Relaxed surfaces of Ta5Ga2Sn (Fmmm)

Miller indices refer to the conventional cell with roughly a = 5.2 Å, b = 14.7 Å, c = 14.9 Å. A slab's termination, or an adsorbate's site, needn't be the most stable one. Unless it was free, the lattice is the bulk crystal's, which may come from another functional.

A (001) slab with CO added as an adsorbate (CGa8OSn4Ta20), relaxed in RPBE with the first 20 atoms held:
34
Lattice="5.2184 0 0 0 14.7205 0 0 0 22.3961" pbc="T T F"
Ga 1.305 11.04 6.245
Ga 3.914 11.04 6.245
Sn 2.609 0.192 7.101
Sn 0 7.169 7.101
Ta 2.609 8.721 7.341
Ta 0 13.36 7.341
Ta 0 1.67 7.66
Ta 2.609 5.69 7.66
Ta 0 9.816 8.394
Ta 2.609 12.265 8.394
Ta 2.609 2.742 8.62
Ta 0 4.618 8.62
Ga 2.609 9.819 9.713
Ga 0 12.261 9.713
Ta 1.291 0 9.948
Ta 3.927 0 9.948
Ta 1.318 7.36 9.948
Ta 3.901 7.36 9.948
Ga 0 2.459 10.183
Ga 2.609 4.901 10.183
Ta 0.093 10.052 11.245
Ta 2.503 12.084 11.246
Ta 2.602 2.505 11.519
Ta 0.009 4.884 11.518
Ta 2.765 9.134 12.323
Ta 5.11 13.036 12.27
Ta 5.174 1.412 12.575
Ta 2.671 6.002 12.554
C 4.057 11.096 12.667
Sn 0.086 7.528 12.775
Sn 2.542 14.591 12.782
O 3.039 10.762 13.536
Ga 1.311 3.703 13.669
Ga 3.917 3.707 13.679

A (001) slab with CO added as an adsorbate (CGa8OSn4Ta20), relaxed in RPBE with the first 20 atoms held:
34
Lattice="5.2184 0 0 0 14.7205 0 0 0 22.3961" pbc="T T F"
Ga 1.305 11.04 6.245
Ga 3.914 11.04 6.245
Sn 2.609 0.192 7.101
Sn 0 7.169 7.101
Ta 2.609 8.721 7.341
Ta 0 13.36 7.341
Ta 0 1.67 7.66
Ta 2.609 5.69 7.66
Ta 0 9.816 8.394
Ta 2.609 12.265 8.394
Ta 2.609 2.742 8.62
Ta 0 4.618 8.62
Ga 2.609 9.819 9.713
Ga 0 12.261 9.713
Ta 1.291 0 9.948
Ta 3.927 0 9.948
Ta 1.318 7.36 9.948
Ta 3.901 7.36 9.948
Ga 0 2.459 10.183
Ga 2.609 4.901 10.183
Ta 2.663 12.084 11.205
Ta 5.145 10.066 11.403
Ta 2.599 2.548 11.531
Ta 5.212 4.805 11.522
Ta 2.653 8.877 12.24
Ta 0.01 13.134 12.275
Ta 5.211 1.441 12.568
Ta 2.576 5.916 12.575
Sn 5.173 7.399 12.776
C 0.971 11.483 12.825
Sn 2.621 14.628 12.803
O 1.459 10.301 13.193
Ga 1.29 3.674 13.729
Ga 3.899 3.682 13.722
